Relaxed point defects in PtSe4Ba5 (I4/m)

Each is one defect in a periodic cell, named by the atoms that it adds and removes. Nearby atoms may have rearranged, and its site needn't be the most stable one. Unless it was free, the lattice is the bulk crystal's, which may come from another functional.

One Se vacancy (Ba30Pt6Se23), relaxed in r2SCAN+rVV10:
59
Lattice="0 -10.364 0 10.364 0 0 0 0 19.6883" pbc="T T T"
Pt 0.034 -10.363 0
Ba 3.085 -9.374 0
Se 6.224 -8.283 0
Ba 9.33 -7.297 0
Ba 5.2 -5.167 0
Se 8.316 -4.172 0
Ba 1.021 -3.022 0
Se 4.187 -2.057 0
Ba 7.339 -1.002 0
Ba 0 -10.362 3.26
Se 3.109 -9.351 3.28
Ba 6.183 -8.226 3.282
Se 9.347 -7.244 3.274
Ba 2.112 -6.2 3.309
Pt 5.161 -5.189 3.256
Ba 8.222 -4.164 3.288
Se 1.011 -3.123 3.277
Ba 4.172 -2.144 3.282
Se 7.249 -1.009 3.28
Ba 3.054 -9.36 6.563
Se 6.196 -8.295 6.565
Ba 9.346 -7.312 6.562
Se 2.071 -6.201 6.556
Ba 5.184 -5.183 6.561
Se 8.296 -4.167 6.567
Ba 1.01 -3.049 6.562
Se 4.166 -2.074 6.564
Ba 7.31 -1.011 6.56
Pt -0.001 0 6.556
Se 3.109 -9.35 9.844
Ba 6.192 -8.238 9.844
Se 9.35 -7.255 9.844
Ba 2.127 -6.197 9.844
Pt 5.181 -5.185 9.844
Ba 8.237 -4.171 9.844
Se 1.017 -3.114 9.844
Ba 4.172 -2.131 9.844
Se 7.254 -1.016 9.844
Ba -0.001 -0.002 9.844
Ba 3.054 -9.36 13.126
Se 6.196 -8.295 13.124
Ba 9.346 -7.312 13.126
Se 2.071 -6.201 13.132
Ba 5.184 -5.183 13.127
Se 8.296 -4.167 13.121
Ba 1.01 -3.049 13.126
Se 4.166 -2.074 13.124
Ba 7.31 -1.011 13.128
Pt -0.001 0 13.132
Ba 0 -10.362 16.428
Se 3.109 -9.351 16.408
Ba 6.183 -8.226 16.406
Se 9.347 -7.244 16.415
Ba 2.112 -6.2 16.379
Pt 5.161 -5.189 16.432
Ba 8.222 -4.164 16.4
Se 1.011 -3.123 16.412
Ba 4.172 -2.144 16.406
Se 7.249 -1.009 16.408
